Relaxed crystal structures

Sr2Nb2O7 (Cmc21), relaxed in r2SCAN:
{"group": "Cmc2_1", "cell": {"a": 3.961, "b": 26.875, "c": 5.736}, "sites": [["Sr", "4a", 0, 0.0515, 0], ["Sr", "4a", 0, 0.2078, 0.4333], ["Nb", "4a", 0, 0.3383, 0.4673], ["Nb", "4a", 0, 0.4418, 0.9988], ["O", "4a", 0, 0.0486, 0.5263], ["O", "4a", 0, 0.1508, 1.0027], ["O", "4a", 0, 0.2855, 0.6793], ["O", "4a", 0, 0.3001, 0.2052], ["O", "4a", 0, 0.3895, 0.7947], ["O", "4a", 0, 0.4073, 0.3027], ["O", "4a", 0, 0.4923, 0.7518]]}

Sc2Ti2O7 (C2/m), relaxed in r2SCAN:
{"group": "C2/m", "cell": {"a": 10.178, "b": 3.783, "c": 14.118, "beta": 96.98}, "sites": [["Sc", "4i", 0.832, 0, 0.1857], ["Sc", "4i", 0.1801, 0, 0.3316], ["Ti", "4i", 0.1392, 0, 0.0476], ["Ti", "4i", 0.9163, 0, 0.4072], ["O", "4i", 0.9706, 0, 0.0818], ["O", "4i", 0.6929, 0, 0.0419], ["O", "4i", 0.2477, 0, 0.1696], ["O", "4i", 0.9869, 0, 0.2826], ["O", "4i", 0.74, 0, 0.3108], ["O", "4i", 0.0984, 0, 0.455], ["O", "4i", 0.375, 0, 0.4031]]}

Mg2V2O7 (C2/m), relaxed in r2SCAN:
{"group": "C2/m", "cell": {"a": 6.38, "b": 8.61, "c": 4.94, "beta": 102.49}, "sites": [["Mg", "4g", 0, 0.315, 0], ["V", "4i", 0.2449, 0, 0.3963], ["O", "2c", 0, 0, 0.5], ["O", "4i", 0.4183, 0, 0.7222], ["O", "8j", 0.2303, 0.165, 0.2063]]}
